Relaxed structures from a DFT study of N on As's site in free-standing monolayer arsenene (buckled honeycomb)

They can include metastable forms and reference structures, such as a clean host or a free molecule. Learned potentials proposed many of the starting structures, and made any amorphous part.

A slab (As71N, charge +2), relaxed in r2SCAN+rVV10:
72
Lattice="21.371 0 0 -10.6855 18.5078 0 0 0 17" pbc="T T F"
As 0.217 0.132 7.739
As 3.339 0.133 7.736
As 1.778 2.847 7.743
As 7.016 0.004 7.847
As 5.349 3.099 7.79
As 8.89 3.097 7.818
As 12.465 3.096 7.818
As 16.039 3.097 7.822
As 19.579 3.098 7.794
As 0.035 6.116 7.826
As 3.523 6.117 7.824
As -3.56 6.173 7.821
As 7.118 6.173 7.819
As 10.681 6.18 7.837
As 14.248 6.18 7.838
As -1.772 9.249 7.845
As 5.33 9.249 7.844
As -5.344 9.265 7.834
As 1.779 9.253 7.843
As 8.902 9.265 7.834
As 12.464 9.267 7.845
As -7.131 12.35 7.831
As 10.689 12.35 7.831
As 12.464 15.416 7.793
As -5.374 15.498 7.838
As 8.931 15.498 7.84
As 10.65 0.009 7.85
As 14.28 0.009 7.852
As 17.913 0.005 7.851
As -3.571 12.369 7.851
As -0.006 12.36 7.859
As 3.564 12.36 7.859
As 7.129 12.37 7.851
As -1.805 15.454 7.869
As 1.779 15.454 7.869
As 5.363 15.455 7.871
N 1.78 1.011 8.526
As 5.18 1.043 9.191
As 8.832 1.026 9.222
As 12.464 1.022 9.224
As 16.097 1.026 9.225
As 19.749 1.043 9.196
As 0.043 3.986 9.174
As 3.515 3.986 9.171
As 7.108 4.093 9.214
As 10.678 4.082 9.22
As 14.25 4.082 9.222
As 17.821 4.094 9.217
As -1.76 7.137 9.214
As 5.318 7.137 9.212
As 1.779 7.162 9.227
As 8.89 7.177 9.226
As 12.464 7.174 9.237
As 16.039 7.177 9.227
As -3.562 10.267 9.229
As 0.002 10.263 9.239
As 3.556 10.263 9.239
As 7.12 10.267 9.229
As 10.677 10.269 9.234
As 14.252 10.269 9.234
As -5.372 13.392 9.223
As 8.929 13.391 9.224
As 12.465 13.356 9.224
As -7.202 16.535 9.175
As 10.76 16.534 9.177
As -1.79 13.363 9.253
As 1.779 13.36 9.254
As 5.348 13.362 9.254
As -3.596 16.455 9.261
As -0.014 16.451 9.262
As 3.571 16.451 9.264
As 7.154 16.454 9.264

A slab (As71N, charge +2, net moment 2 μB), relaxed in r2SCAN+rVV10:
72
Lattice="21.371 0 0 -10.6855 18.5078 0 0 0 17" pbc="T T F"
As 0.162 0.095 7.725
As 3.402 0.093 7.735
As 1.78 2.902 7.715
As 5.385 3.113 7.763
As 8.906 3.096 7.815
As 12.467 3.092 7.826
As 16.027 3.099 7.817
As 19.545 3.117 7.763
As 0.039 6.145 7.786
As 3.521 6.143 7.782
As -3.567 6.179 7.808
As 7.128 6.176 7.8
As 10.686 6.176 7.825
As 14.249 6.177 7.829
As -5.34 9.263 7.822
As -1.764 9.259 7.847
As 5.327 9.258 7.84
As 8.904 9.262 7.813
As 12.468 9.26 7.828
As -7.124 12.337 7.822
As 10.692 12.337 7.817
As 12.469 15.37 7.78
As -5.351 15.481 7.819
As 8.917 15.485 7.81
As -3.624 18.498 7.822
As 7.188 18.5 7.815
As 10.665 0.001 7.87
As 14.271 0.002 7.868
As 1.782 9.269 7.853
As -3.559 12.37 7.86
As 0.001 12.361 7.89
As 3.566 12.361 7.887
As 7.126 12.372 7.851
As -1.786 15.443 7.888
As 1.783 15.445 7.903
As 5.353 15.444 7.882
N 1.782 1.027 8.277
As 5.231 1.072 9.143
As 19.701 1.071 9.137
As 0.018 4.018 9.116
As 3.539 4.016 9.115
As -7.204 16.514 9.142
As 10.765 16.519 9.136
As 8.843 1.041 9.217
As 12.466 1.036 9.238
As 16.09 1.04 9.214
As 7.126 4.118 9.198
As 10.68 4.1 9.214
As 14.247 4.1 9.217
As 17.802 4.119 9.202
As -1.761 7.147 9.189
As 5.32 7.145 9.183
As 1.78 7.172 9.201
As 8.892 7.193 9.202
As 12.463 7.187 9.217
As 16.035 7.193 9.21
As -3.567 10.273 9.221
As 7.128 10.273 9.213
As 10.676 10.273 9.209
As 14.252 10.273 9.214
As 12.465 13.342 9.212
As -5.377 13.399 9.211
As 8.939 13.402 9.203
As -3.593 16.466 9.247
As 7.157 16.467 9.24
As 0 10.271 9.253
As 3.562 10.27 9.25
As -1.792 13.37 9.273
As 1.782 13.366 9.285
As 5.356 13.37 9.267
As -0.012 16.459 9.285
As 3.575 16.459 9.283

A slab (As71N, charge +1, net moment 1 μB), relaxed in r2SCAN+rVV10:
72
Lattice="21.371 0 0 -10.6855 18.5078 0 0 0 17" pbc="T T F"
As 0.161 0.091 7.732
As 3.4 0.09 7.734
As 1.78 2.901 7.742
As 5.386 3.109 7.777
As 8.904 3.088 7.807
As 12.466 3.082 7.806
As 16.028 3.088 7.807
As 19.546 3.109 7.776
As 0.043 6.133 7.817
As 3.517 6.133 7.817
As 7.125 6.169 7.814
As 10.682 6.168 7.814
As 14.249 6.168 7.815
As 17.806 6.169 7.815
As -5.341 9.255 7.818
As 8.901 9.255 7.816
As 12.466 9.256 7.819
As 10.687 12.334 7.812
As 14.245 12.334 7.814
As 12.466 15.372 7.774
As -5.355 15.479 7.81
As 8.916 15.479 7.808
As -3.618 18.487 7.806
As -0.02 18.493 7.847
As 3.581 18.493 7.846
As 7.179 18.487 7.804
As -1.76 9.244 7.861
As 1.78 9.249 7.881
As 5.321 9.244 7.859
As 0 12.337 7.893
As 3.561 12.337 7.892
As -3.56 12.36 7.857
As 7.121 12.36 7.855
As -1.785 15.423 7.873
As 1.78 15.422 7.887
As 5.346 15.423 7.871
N 1.781 1.028 8.283
As 5.242 1.061 9.129
As 19.689 1.061 9.128
As 0.014 4.008 9.136
As 3.546 4.008 9.135
As -7.207 16.516 9.132
As 10.767 16.517 9.13
As 8.851 1.04 9.185
As 12.466 1.04 9.197
As 16.081 1.04 9.184
As 7.139 4.12 9.193
As 10.687 4.107 9.184
As 14.244 4.107 9.184
As 17.793 4.12 9.193
As -1.768 7.145 9.199
As 5.328 7.145 9.197
As 1.78 7.167 9.23
As 8.903 7.199 9.19
As 12.466 7.195 9.189
As 16.029 7.199 9.192
As -3.574 10.276 9.212
As 7.135 10.276 9.209
As 10.681 10.281 9.192
As 14.25 10.281 9.193
As 12.466 13.349 9.193
As -5.382 13.406 9.193
As 8.943 13.406 9.191
As -3.589 16.466 9.219
As -0.01 16.461 9.25
As 3.571 16.46 9.249
As 7.15 16.466 9.217
As -0.003 10.271 9.26
As 3.564 10.27 9.259
As -1.793 13.371 9.256
As 1.781 13.368 9.268
As 5.354 13.371 9.254

A slab (As71N), relaxed in r2SCAN+rVV10:
72
Lattice="21.371 0 0 -10.6855 18.5078 0 0 0 17" pbc="T T F"
As 0.215 0.129 7.734
As 3.345 0.129 7.73
As 1.779 2.839 7.737
As 5.356 3.095 7.806
As 19.576 3.096 7.813
As 12.465 15.41 7.802
As -5.375 15.498 7.85
As 10.662 -0.001 7.882
As 14.271 -0.001 7.886
As 8.899 3.091 7.856
As 12.467 3.089 7.87
As 16.034 3.091 7.863
As 0.045 6.109 7.861
As 3.515 6.109 7.857
As 7.123 6.166 7.857
As 10.684 6.171 7.879
As 14.249 6.171 7.882
As 17.809 6.165 7.863
As -1.766 9.239 7.885
As 1.78 9.241 7.894
As 5.326 9.24 7.883
As -5.344 9.256 7.869
As 8.905 9.257 7.867
As 12.466 9.259 7.878
As -0.003 12.34 7.9
As 3.564 12.34 7.901
As 10.69 12.345 7.855
As 14.241 12.344 7.854
As -3.57 12.364 7.881
As 7.13 12.365 7.883
As -1.794 15.434 7.889
As 1.781 15.43 7.901
As 5.356 15.435 7.894
As 8.935 15.499 7.854
As -3.64 18.503 7.852
As 7.201 18.503 7.86
N 1.781 1.03 8.505
As 8.842 1.039 9.223
As 12.465 1.036 9.242
As 16.088 1.038 9.23
As 5.2 1.051 9.164
As 19.733 1.05 9.172
As 0.053 3.983 9.173
As 3.509 3.983 9.168
As 7.111 4.108 9.22
As 10.679 4.107 9.24
As 14.252 4.107 9.244
As 17.821 4.109 9.227
As -1.757 7.145 9.23
As 5.319 7.145 9.226
As 8.893 7.2 9.239
As 16.038 7.201 9.243
As -3.567 10.284 9.241
As 7.128 10.283 9.24
As 10.68 10.295 9.238
As 14.252 10.295 9.239
As -5.381 13.42 9.221
As 8.942 13.419 9.224
As 12.466 13.385 9.217
As -3.592 16.471 9.245
As -7.213 16.567 9.161
As 10.775 16.566 9.164
As 1.781 7.167 9.252
As 12.465 7.201 9.251
As 0 10.274 9.265
As 3.561 10.273 9.265
As -1.792 13.377 9.262
As 1.78 13.37 9.27
As 5.353 13.376 9.264
As -0.012 16.46 9.263
As 3.572 16.46 9.266
As 7.153 16.471 9.251

A slab (As71N, charge +1, net moment 1 μB), relaxed in HSE06:
72
Lattice="21.3954 0 0 -10.6977 18.5289 0 0 0 17" pbc="T T F"
As 0.164 0.096 7.711
As 3.403 0.096 7.713
As 1.783 2.9 7.721
As 5.4 3.117 7.767
As 8.921 3.095 7.835
As 16.039 3.094 7.832
As 19.562 3.117 7.763
As 0.043 6.143 7.81
As 3.523 6.143 7.812
As 7.14 6.178 7.832
As 17.821 6.178 7.828
As -5.348 9.264 7.839
As 8.913 9.264 7.842
As 12.48 9.263 7.849
As 10.699 12.344 7.818
As 14.262 12.344 7.816
As 12.48 15.385 7.752
As -5.356 15.497 7.802
As 8.922 15.497 7.801
As -3.616 18.51 7.81
As 7.181 18.51 7.808
As 12.48 3.087 7.851
As 10.698 6.176 7.858
As 14.263 6.176 7.856
As -1.763 9.257 7.871
As 1.783 9.264 7.892
As 5.328 9.257 7.874
As -3.561 12.374 7.866
As 0.001 12.353 7.914
As 3.564 12.353 7.915
As 7.127 12.374 7.868
As -1.782 15.442 7.889
As 1.783 15.441 7.917
As 5.348 15.442 7.89
As -0.016 18.516 7.878
As 3.581 18.516 7.878
N 1.783 1.03 8.245
As 5.245 1.067 9.112
As 19.717 1.067 9.109
As 0.016 4.01 9.112
As 3.549 4.01 9.114
As -7.218 16.539 9.104
As 10.783 16.54 9.103
As 8.857 1.041 9.201
As 12.48 1.04 9.232
As 16.105 1.041 9.199
As 7.141 4.123 9.2
As 10.697 4.113 9.222
As 14.265 4.113 9.22
As 17.82 4.124 9.197
As -1.765 7.151 9.196
As 1.782 7.171 9.222
As 5.33 7.152 9.199
As 8.909 7.21 9.217
As 12.481 7.208 9.226
As 16.052 7.21 9.214
As -3.576 10.29 9.22
As 7.142 10.29 9.223
As 10.693 10.3 9.208
As 14.268 10.299 9.207
As -5.389 13.426 9.186
As 8.955 13.426 9.187
As 12.481 13.372 9.183
As -3.598 16.487 9.217
As 7.163 16.487 9.216
As -0.003 10.28 9.269
As 3.568 10.28 9.27
As -1.798 13.387 9.266
As 1.782 13.382 9.289
As 5.363 13.388 9.267
As -0.012 16.478 9.272
As 3.578 16.478 9.272

A slab (As71N), relaxed in HSE06:
72
Lattice="21.3954 0 0 -10.6977 18.5289 0 0 0 17" pbc="T T F"
As 0.223 0.124 7.732
As 3.345 0.125 7.738
As 1.785 2.832 7.726
As 5.36 3.093 7.799
As 8.904 3.088 7.833
As 12.478 3.085 7.824
As 16.054 3.087 7.811
As 19.603 3.093 7.778
As 0.052 6.112 7.837
As -3.562 6.171 7.811
As 7.128 6.17 7.838
As 10.691 6.176 7.837
As 14.265 6.176 7.824
As -5.349 9.271 7.833
As 12.479 9.273 7.846
As -7.138 12.363 7.85
As 12.481 15.427 7.815
As 7.214 18.515 7.844
As 3.519 6.111 7.85
As 5.331 9.248 7.883
As -1.763 9.251 7.866
As 1.785 9.251 7.892
As 8.912 9.268 7.851
As -3.573 12.381 7.881
As -0.002 12.353 7.907
As 3.569 12.352 7.911
As 7.139 12.379 7.891
As 10.702 12.361 7.855
As -1.798 15.449 7.902
As 1.782 15.442 7.906
As 5.363 15.446 7.899
As -5.382 15.516 7.867
As 8.948 15.514 7.865
As -3.648 18.518 7.858
As -0.027 18.519 7.873
As 3.59 18.518 7.865
N 1.782 1.03 8.48
As 19.755 1.055 9.146
As 0.05 3.983 9.142
As 8.855 1.042 9.208
As 12.482 1.041 9.208
As 16.107 1.044 9.191
As 5.204 1.052 9.162
As 3.511 3.982 9.155
As 7.123 4.112 9.198
As 10.696 4.111 9.194
As 14.269 4.111 9.181
As 17.838 4.113 9.171
As -1.764 7.146 9.19
As 5.327 7.146 9.211
As 1.78 7.169 9.237
As 8.908 7.203 9.206
As 12.483 7.203 9.196
As 16.055 7.202 9.184
As -3.574 10.286 9.215
As 7.139 10.288 9.232
As 10.695 10.298 9.216
As 14.269 10.297 9.207
As -5.388 13.429 9.221
As 8.954 13.431 9.226
As 12.481 13.393 9.217
As 7.16 16.492 9.247
As -7.223 16.587 9.171
As 10.788 16.589 9.168
As -0.003 10.278 9.256
As 3.565 10.279 9.264
As -1.795 13.387 9.265
As 1.782 13.382 9.274
As 5.359 13.389 9.269
As -3.595 16.489 9.254
As -0.01 16.48 9.261
As 3.576 16.481 9.257

A slab (As71N, charge +2), relaxed in HSE06:
72
Lattice="21.3954 0 0 -10.6977 18.5289 0 0 0 17" pbc="T T F"
As 0.222 0.137 7.731
As 3.342 0.136 7.732
As 1.782 2.841 7.741
As 7.026 0.007 7.849
As 17.934 0.009 7.846
As -1.793 3.106 7.797
As 5.357 3.105 7.791
As 8.903 3.106 7.826
As 12.481 3.106 7.829
As 16.058 3.107 7.831
As 3.525 6.124 7.844
As -3.562 6.184 7.847
As 7.127 6.183 7.835
As 10.705 12.366 7.846
As 12.481 15.433 7.797
As -5.378 15.517 7.848
As 8.944 15.518 7.84
As 10.664 0.012 7.856
As 14.297 0.013 7.854
As 0.037 6.124 7.85
As 10.695 6.192 7.856
As 14.267 6.192 7.862
As -5.348 9.278 7.865
As -1.773 9.259 7.88
As 1.781 9.264 7.873
As 5.336 9.26 7.867
As 8.914 9.277 7.853
As 12.482 9.28 7.869
As -7.138 12.365 7.853
As -3.575 12.384 7.877
As -0.007 12.373 7.882
As 3.569 12.373 7.875
As 7.139 12.384 7.863
As -1.807 15.473 7.881
As 1.782 15.472 7.876
As 5.371 15.474 7.872
N 1.782 1.015 8.495
As 5.187 1.046 9.185
As 8.843 1.028 9.221
As 12.48 1.022 9.226
As 16.117 1.026 9.222
As 19.773 1.044 9.185
As 0.047 3.983 9.177
As 3.519 3.984 9.172
As 7.117 4.095 9.217
As 10.691 4.085 9.229
As 14.268 4.084 9.233
As 17.844 4.093 9.225
As -1.759 7.141 9.238
As 5.325 7.143 9.226
As 1.784 7.169 9.249
As 8.9 7.184 9.24
As 7.13 10.281 9.241
As 10.69 10.283 9.249
As -5.377 13.414 9.237
As 8.94 13.413 9.225
As 12.479 13.379 9.233
As -7.21 16.564 9.173
As 10.773 16.563 9.168
As 12.479 7.182 9.255
As 16.059 7.183 9.251
As -3.565 10.281 9.256
As 0.004 10.278 9.266
As 3.563 10.278 9.258
As 14.268 10.283 9.257
As -1.791 13.383 9.269
As 1.784 13.38 9.264
As 5.357 13.382 9.258
As -3.599 16.479 9.264
As -0.011 16.472 9.265
As 3.577 16.471 9.261
As 7.164 16.477 9.257

A slab (As71N, charge -1, net moment 1 μB), relaxed in r2SCAN+rVV10:
72
Lattice="21.371 0 0 -10.6855 18.5078 0 0 0 17" pbc="T T F"
As 0.197 0.119 7.738
As 3.365 0.119 7.739
As 1.782 2.861 7.736
As -1.787 3.091 7.84
As 5.349 3.091 7.845
As -8.905 15.423 7.839
As 7.036 0.002 7.878
As 10.651 0.008 7.88
As 14.282 0.008 7.878
As 17.897 0.002 7.875
As 8.89 3.09 7.884
As 12.466 3.094 7.871
As 16.042 3.089 7.88
As 0.048 6.098 7.862
As 3.516 6.098 7.866
As -3.556 6.159 7.868
As 7.118 6.159 7.876
As 10.688 6.174 7.893
As 14.243 6.174 7.889
As -1.765 9.227 7.856
As 1.782 9.226 7.876
As 5.328 9.227 7.862
As 8.91 9.255 7.856
As 12.466 9.255 7.885
As 16.023 9.255 7.851
As -0.004 12.343 7.88
As 3.567 12.342 7.882
As -7.132 12.357 7.868
As -3.581 12.375 7.86
As 7.143 12.374 7.864
As 10.694 12.356 7.87
As -1.808 15.447 7.889
As 1.781 15.436 7.892
As 5.371 15.446 7.89
As -5.383 15.508 7.87
As 8.945 15.508 7.87
N 1.781 1.033 8.484
As 5.177 1.036 9.188
As 8.856 1.031 9.241
As 12.467 1.035 9.227
As 16.078 1.031 9.237
As 19.755 1.036 9.184
As 0.079 3.976 9.179
As 3.481 3.976 9.182
As 7.105 4.109 9.249
As 10.684 4.104 9.249
As 14.25 4.104 9.246
As 17.827 4.11 9.242
As -1.754 7.163 9.219
As 1.78 7.165 9.25
As 5.316 7.163 9.226
As 8.89 7.21 9.241
As 16.044 7.21 9.234
As -3.563 10.286 9.203
As -0.004 10.269 9.233
As 3.565 10.269 9.236
As 7.125 10.286 9.209
As 10.673 10.296 9.236
As 14.261 10.296 9.232
As -5.364 13.413 9.224
As -1.798 13.374 9.24
As 1.781 13.37 9.249
As 5.36 13.375 9.242
As 8.927 13.414 9.226
As 12.467 13.39 9.238
As -7.208 16.596 9.182
As 10.77 16.597 9.182
As 12.467 7.204 9.264
As -3.596 16.474 9.262
As -0.013 16.467 9.251
As 3.575 16.467 9.251
As 7.158 16.475 9.262

A slab (As71N, charge -1, net moment 1 μB), relaxed in r2SCAN+rVV10:
72
Lattice="21.371 0 0 -10.6855 18.5078 0 0 0 17" pbc="T T F"
As 0.188 0.113 7.738
As 3.358 0.114 7.712
As 1.773 2.856 7.72
As 5.343 3.087 7.805
As 8.89 3.084 7.846
As 3.509 6.096 7.846
As 7.114 6.157 7.84
As 16.022 9.247 7.84
As 8.906 9.253 7.835
As -3.582 12.367 7.844
As 14.235 12.35 7.846
As 12.459 15.42 7.825
As -5.386 15.501 7.84
As -3.65 18.504 7.84
As 10.654 0.001 7.864
As 14.284 0.001 7.896
As 12.47 3.086 7.859
As 16.043 3.08 7.896
As 19.579 3.084 7.854
As 0.043 6.093 7.863
As 10.688 6.169 7.862
As 14.246 6.165 7.881
As 17.815 6.15 7.877
As -1.766 9.22 7.857
As 1.779 9.224 7.877
As 5.323 9.226 7.853
As 12.464 9.249 7.863
As -0.003 12.337 7.881
As 3.567 12.34 7.895
As 7.139 12.373 7.872
As 10.688 12.354 7.86
As -1.807 15.44 7.871
As 1.784 15.431 7.901
As 5.369 15.443 7.916
As 8.938 15.504 7.885
As 7.208 18.503 7.902
N 1.779 1.028 8.47
As 5.177 1.032 9.149
As 8.848 1.028 9.207
As 12.458 1.033 9.224
As 19.758 1.031 9.2
As 0.084 3.969 9.179
As 3.483 3.968 9.154
As 7.102 4.103 9.206
As 10.676 4.1 9.22
As 14.243 4.101 9.246
As -1.755 7.159 9.225
As 1.782 7.158 9.245
As 5.316 7.153 9.203
As 8.887 7.201 9.208
As 12.461 7.199 9.242
As 16.039 7.207 9.232
As -3.568 10.283 9.195
As -0.008 10.264 9.235
As 3.565 10.26 9.239
As 7.125 10.275 9.201
As 10.672 10.288 9.216
As 14.256 10.292 9.214
As -5.368 13.41 9.2
As -1.805 13.372 9.228
As 8.929 13.405 9.232
As 12.467 13.385 9.222
As -3.6 16.471 9.231
As -0.022 16.464 9.243
As -7.207 16.593 9.157
As 10.774 16.592 9.184
As 16.074 1.027 9.261
As 17.826 4.106 9.258
As 1.776 13.364 9.259
As 5.359 13.366 9.261
As 3.569 16.463 9.272
As 7.158 16.468 9.288

A slab (As71N, charge -1, net moment 1 μB), relaxed in HSE06:
72
Lattice="21.3954 0 0 -10.6977 18.5289 0 0 0 17" pbc="T T F"
As 0.201 0.117 7.735
As 3.364 0.116 7.733
As 1.782 2.852 7.73
As 5.354 3.091 7.837
As 19.606 3.092 7.846
As 5.334 9.231 7.848
As 12.481 15.434 7.849
As 10.661 0.004 7.855
As 14.3 0.005 7.855
As 8.9 3.091 7.868
As 12.481 3.097 7.856
As 16.062 3.092 7.876
As 0.048 6.097 7.869
As 3.515 6.097 7.862
As 7.127 6.162 7.866
As 10.703 6.18 7.894
As 14.26 6.18 7.9
As 17.834 6.162 7.879
As -1.77 9.23 7.86
As 1.781 9.227 7.869
As 8.923 9.261 7.854
As 12.481 9.26 7.899
As 16.039 9.26 7.864
As -0.007 12.349 7.866
As 3.571 12.35 7.861
As -3.589 12.382 7.861
As 7.154 12.383 7.851
As 10.709 12.365 7.875
As 14.253 12.365 7.88
As 1.782 15.449 7.866
As -5.394 15.523 7.873
As -1.816 15.46 7.874
As 5.381 15.461 7.87
As 8.96 15.524 7.868
As -3.659 18.526 7.866
As 7.226 18.527 7.868
N 1.783 1.029 8.451
As 5.181 1.032 9.172
As 8.867 1.027 9.213
As 12.48 1.029 9.197
As 16.094 1.025 9.217
As 19.78 1.031 9.178
As 0.084 3.971 9.176
As 3.483 3.972 9.17
As 7.116 4.109 9.232
As 10.695 4.1 9.232
As 14.264 4.099 9.238
As 17.845 4.108 9.243
As -1.755 7.166 9.221
As 1.784 7.169 9.245
As 5.321 7.166 9.209
As 8.897 7.213 9.231
As 16.062 7.213 9.242
As -3.565 10.294 9.204
As -0.002 10.278 9.221
As 3.57 10.278 9.214
As 7.13 10.294 9.192
As 10.681 10.304 9.236
As 14.277 10.304 9.241
As -5.369 13.426 9.223
As -1.798 13.388 9.223
As 1.784 13.382 9.22
As 5.364 13.387 9.215
As 8.934 13.425 9.216
As 12.479 13.4 9.244
As -3.597 16.491 9.249
As -0.013 16.482 9.221
As 3.579 16.481 9.22
As 7.163 16.489 9.247
As -7.217 16.617 9.18
As 10.781 16.616 9.179
As 12.479 7.205 9.27

A slab (As71N, charge -2), relaxed in r2SCAN+rVV10:
72
Lattice="21.371 0 0 -10.6855 18.5078 0 0 0 17" pbc="T T F"
As 1.779 3.654 7.41
As 5.331 3.042 7.962
As 19.598 3.042 7.961
As -0.011 6.161 7.958
As 3.568 6.162 7.959
As 1.779 9.246 8.005
As 0.3 0.013 8.063
As 3.258 0.013 8.063
As 10.647 0.011 8.14
As 14.281 0.011 8.139
As 8.877 3.091 8.127
As 16.052 3.091 8.126
As -3.55 6.184 8.083
As 7.108 6.184 8.084
As -1.812 9.267 8.059
As 5.369 9.267 8.059
As -3.603 12.357 8.125
As -0.011 12.357 8.064
As 3.569 12.357 8.064
As 7.16 12.357 8.125
As -1.816 15.443 8.125
As 5.373 15.443 8.124
As 1.779 15.453 8.107
As -3.7 18.491 8.135
As 7.257 18.491 8.134
As 12.464 3.091 8.164
As 10.696 6.16 8.19
As 14.232 6.16 8.189
As 8.91 9.237 8.177
As 12.464 9.232 8.239
As 16.019 9.238 8.176
As 10.693 12.311 8.222
As 14.236 12.311 8.223
As -5.387 15.413 8.159
As 8.945 15.413 8.159
As 12.464 15.372 8.198
N 1.779 0.644 8.906
As 0.135 4.049 9.144
As 3.422 4.049 9.144
As 1.779 7.156 9.324
As 5.142 1.061 9.413
As 19.786 1.06 9.413
As 7.03 4.104 9.412
As 17.899 4.104 9.411
As -1.796 7.246 9.432
As 5.354 7.246 9.433
As 0.008 10.271 9.389
As 3.55 10.271 9.389
As 1.779 13.369 9.432
As 8.807 1.027 9.477
As 12.464 1.019 9.5
As 16.122 1.027 9.476
As 10.659 4.087 9.527
As 14.269 4.087 9.526
As 8.855 7.161 9.513
As 16.073 7.161 9.513
As -3.536 10.291 9.477
As 7.094 10.291 9.477
As -5.34 13.38 9.538
As -1.787 13.366 9.456
As 5.344 13.366 9.455
As 8.897 13.38 9.538
As -3.604 16.445 9.508
As 7.162 16.445 9.508
As -7.147 16.477 9.515
As -0.015 16.455 9.483
As 3.572 16.455 9.483
As 10.704 16.476 9.515
As 12.464 7.161 9.584
As 10.662 10.255 9.583
As 14.267 10.255 9.583
As 12.464 13.345 9.59

A slab (As71N, charge -2), relaxed in r2SCAN+rVV10:
72
Lattice="21.371 0 0 -10.6855 18.5078 0 0 0 17" pbc="T T F"
As 0.18 0.113 7.712
As 3.382 0.113 7.713
As 1.782 2.876 7.71
As 10.634 0.016 7.828
As 14.299 0.016 7.826
As 12.466 3.104 7.842
As -1.763 9.21 7.827
As 5.325 9.21 7.829
As 16.012 9.25 7.841
As 8.92 9.25 7.842
As -0.008 12.338 7.838
As 3.569 12.338 7.839
As -3.596 12.381 7.822
As 7.158 12.382 7.822
As 1.78 15.438 7.84
As 5.387 15.454 7.849
As 7.026 0.005 7.868
As 17.908 0.005 7.866
As -1.784 3.089 7.857
As 5.345 3.089 7.858
As 8.883 3.091 7.885
As 16.049 3.091 7.884
As 0.05 6.089 7.866
As 3.513 6.089 7.868
As -3.553 6.154 7.883
As 7.114 6.154 7.885
As 10.696 6.18 7.905
As 14.236 6.18 7.905
As 1.781 9.206 7.853
As 12.466 9.246 7.905
As -7.137 12.359 7.881
As 10.698 12.359 7.881
As -8.905 15.426 7.855
As -5.393 15.517 7.862
As -1.826 15.454 7.851
As 8.955 15.517 7.862
N 1.781 1.033 8.429
As 5.158 1.02 9.179
As 8.872 1.018 9.22
As 12.468 1.028 9.163
As 16.061 1.018 9.217
As 19.774 1.019 9.178
As 0.104 3.96 9.175
As 3.457 3.96 9.176
As 10.69 4.09 9.24
As 14.243 4.09 9.239
As -1.751 7.179 9.217
As 1.781 7.163 9.249
As 5.312 7.179 9.219
As 8.885 7.219 9.239
As 16.047 7.218 9.238
As -3.56 10.291 9.161
As -0.01 10.266 9.195
As 3.571 10.266 9.195
As 7.122 10.292 9.162
As 10.66 10.296 9.239
As 14.272 10.296 9.239
As -5.348 13.408 9.212
As -1.805 13.373 9.191
As 1.781 13.372 9.195
As 5.366 13.373 9.191
As 8.909 13.408 9.212
As -3.596 16.475 9.247
As -0.015 16.475 9.194
As 3.577 16.475 9.192
As 7.158 16.475 9.245
As -7.206 16.625 9.174
As 10.767 16.625 9.175
As 7.102 4.105 9.255
As 17.83 4.105 9.254
As 12.466 7.202 9.29
As 12.466 13.396 9.251

A slab (As71N, charge -2), relaxed in HSE06:
72
Lattice="21.3954 0 0 -10.6977 18.5289 0 0 0 17" pbc="T T F"
As 0.183 0.109 7.708
As 3.382 0.108 7.708
As 1.782 2.875 7.705
As 10.644 0.013 7.824
As 14.316 0.013 7.821
As 12.48 3.108 7.838
As -1.766 9.215 7.823
As 5.332 9.215 7.823
As 8.932 9.257 7.84
As 16.029 9.257 7.84
As -0.008 12.349 7.838
As 3.574 12.349 7.838
As -3.602 12.394 7.823
As 7.167 12.394 7.821
As 1.782 15.452 7.839
As 7.026 0 7.874
As 17.937 0.001 7.873
As -1.785 3.09 7.865
As 5.351 3.09 7.864
As 8.892 3.093 7.885
As 16.069 3.093 7.883
As 0.053 6.086 7.87
As 3.512 6.086 7.87
As 7.123 6.156 7.884
As 10.71 6.186 7.912
As 14.251 6.186 7.912
As 17.837 6.156 7.884
As 1.783 9.21 7.851
As 12.481 9.253 7.914
As 10.712 12.373 7.886
As 14.249 12.373 7.887
As -8.915 15.441 7.869
As -5.402 15.537 7.874
As -1.832 15.471 7.854
As 5.398 15.471 7.852
As 8.968 15.538 7.873
N 1.782 1.031 8.387
As 5.156 1.016 9.176
As 8.881 1.017 9.212
As 12.481 1.027 9.15
As 16.079 1.017 9.209
As 19.804 1.016 9.176
As 0.109 3.959 9.173
As 3.457 3.958 9.173
As 10.702 4.09 9.234
As 14.259 4.09 9.233
As -1.753 7.184 9.209
As 1.783 7.166 9.247
As 5.319 7.184 9.209
As 8.892 7.226 9.234
As 16.069 7.226 9.235
As -3.563 10.298 9.151
As -0.009 10.272 9.185
As 3.575 10.272 9.185
As 7.129 10.299 9.151
As 10.67 10.307 9.236
As 14.291 10.306 9.237
As -5.353 13.42 9.211
As -1.807 13.386 9.186
As 1.783 13.383 9.189
As 5.373 13.387 9.184
As 8.919 13.42 9.209
As -0.016 16.492 9.186
As 3.581 16.492 9.184
As 7.167 16.493 9.25
As -7.214 16.647 9.179
As 10.78 16.647 9.177
As 7.112 4.108 9.253
As 17.848 4.107 9.253
As 12.481 7.208 9.295
As 12.48 13.406 9.257
As -3.601 16.492 9.251
